Relaxed structures: P-3m1 Li2CeP2(0001) on R-3m RbTbSe2(0001)

2 cells of Li2CeP2(0001) on 2 of RbTbSe2(0001), with [11-20] along [11-20]; the film is strained by +1.8% and +1.8% in the plane and −0.9% along its normal. The learned potential PET-MAD placed the film on the substrate, for up to three pairs of terminations. DFT then relaxed up to 6 Å on each side of the interface, with the rest of the substrate held and the rest of the film rigid, and the same atoms of each slab alone.

The interface (8 Ce, 16 Li, 16 P, 6 Rb, 12 Se and 6 Tb atoms), relaxed in r2SCAN+rVV10:
64
Lattice="-2.1075 3.6503 0 -6.3226 -3.6503 0 0 0 64" pbc="T T F"
Rb -4.235 -0.016 7.354
Se -6.332 -1.223 9.468
Se -4.208 2.437 9.459
Tb -4.236 -2.446 11.021
Tb -2.094 1.222 11.006
Se -4.215 0 12.577
Se 0 0 12.577
Rb -6.323 -1.217 14.962
Rb -2.108 -1.217 14.962
Se -4.215 -2.434 17.348
Se -2.108 1.217 17.348
Tb -4.215 0 18.912
Tb 0 0 18.912
Se -6.323 -1.217 20.477
Se -2.108 -1.217 20.477
Rb -4.215 -2.434 22.862
Rb -2.108 1.217 22.862
Se -0.01 -0.005 25.242
Se -4.201 0.009 25.274
Tb -6.342 -1.227 26.8
Tb -2.082 -1.202 26.842
Se -4.251 -2.454 28.333
Se -2.064 1.242 28.443
Rb -4.264 -0.028 30.36
Li -1.811 1.386 31.94
Li -6.316 1.219 32.452
P -4.119 2.487 33.089
P -6.212 -1.155 33.195
Ce -8.356 0.041 34.659
Ce -4.088 0.071 34.654
P -6.222 1.273 36.134
P -2.005 1.274 36.166
Li -6.221 -1.16 37.122
Li -4.113 2.49 37.122
Li -4.112 -2.374 38.726
Li -2.005 1.276 38.726
P -6.221 -1.157 39.7
P -2.006 -1.157 39.7
Ce -8.329 0.057 41.211
Ce -4.114 0.057 41.211
P -6.221 1.273 42.721
P -2.006 1.273 42.721
Li -6.221 -1.16 43.695
Li -4.113 2.49 43.695
Li -4.112 -2.374 45.3
Li -2.005 1.276 45.3
P -6.221 -1.157 46.274
P -2.006 -1.157 46.274
Ce -8.329 0.057 47.785
Ce -4.114 0.057 47.785
P -6.221 1.273 49.294
P -2.006 1.273 49.294
Li -6.221 -1.16 50.268
Li -4.113 2.49 50.268
Li -4.112 -2.374 51.873
Li -2.005 1.276 51.873
P -6.219 -1.158 52.823
P -4.112 2.493 52.823
Ce -8.325 0.058 54.318
Ce -4.11 0.058 54.318
P -6.221 1.272 55.832
P -2.006 1.272 55.832
Li -6.224 -1.161 56.657
Li -4.116 2.489 56.657

The strained slab of P-3m1 Li2CeP2(0001) alone (8 Ce, 16 Li and 16 P atoms), relaxed in r2SCAN+rVV10:
40
Lattice="-2.1075 3.6503 0 -6.3226 -3.6503 0 0 0 38.4" pbc="T T F"
Li -4.103 -2.367 7.042
Li -1.996 1.283 7.042
P -6.211 -1.153 7.869
P -4.104 2.497 7.869
Ce -8.318 0.061 9.38
Ce -4.103 0.061 9.38
P -6.212 1.276 10.874
P -1.997 1.276 10.874
Li -6.214 -1.159 11.824
Li -4.107 2.491 11.824
Li -6.213 1.277 13.428
Li -1.998 1.277 13.428
P -6.214 -1.156 14.402
P -4.107 2.494 14.402
Ce -8.322 0.058 15.913
Ce -4.107 0.058 15.913
P -6.214 1.273 17.423
P -1.999 1.273 17.423
Li -6.214 -1.159 18.397
Li -4.107 2.491 18.397
Li -6.213 1.277 20.002
Li -1.998 1.277 20.002
P -6.214 -1.156 20.976
P -4.107 2.494 20.976
Ce -8.322 0.058 22.486
Ce -4.107 0.058 22.486
P -6.214 1.273 23.996
P -1.999 1.273 23.996
Li -6.214 -1.159 24.97
Li -4.107 2.491 24.97
Li -6.213 1.277 26.575
Li -1.998 1.277 26.575
P -6.213 -1.157 27.525
P -4.105 2.493 27.525
Ce -8.319 0.059 29.02
Ce -4.104 0.059 29.02
P -6.215 1.273 30.534
P -2 1.273 30.534
Li -6.217 -1.16 31.358
Li -4.11 2.49 31.358
